Relaxed crystal structures

Ga7AlP8 (F-43m), relaxed in r2SCAN+rVV10:
{"group": "F-43m", "cell": {"a": 10.88}, "sites": [["Ga", "4a", 0, 0, 0], ["Ga", "24g", 0.0001, 0.25, 0.25], ["Al", "4b", 0.5, 0.5, 0.5], ["P", "16e", 0.375, 0.375, 0.375], ["P", "16e", 0.875, 0.875, 0.875]]}
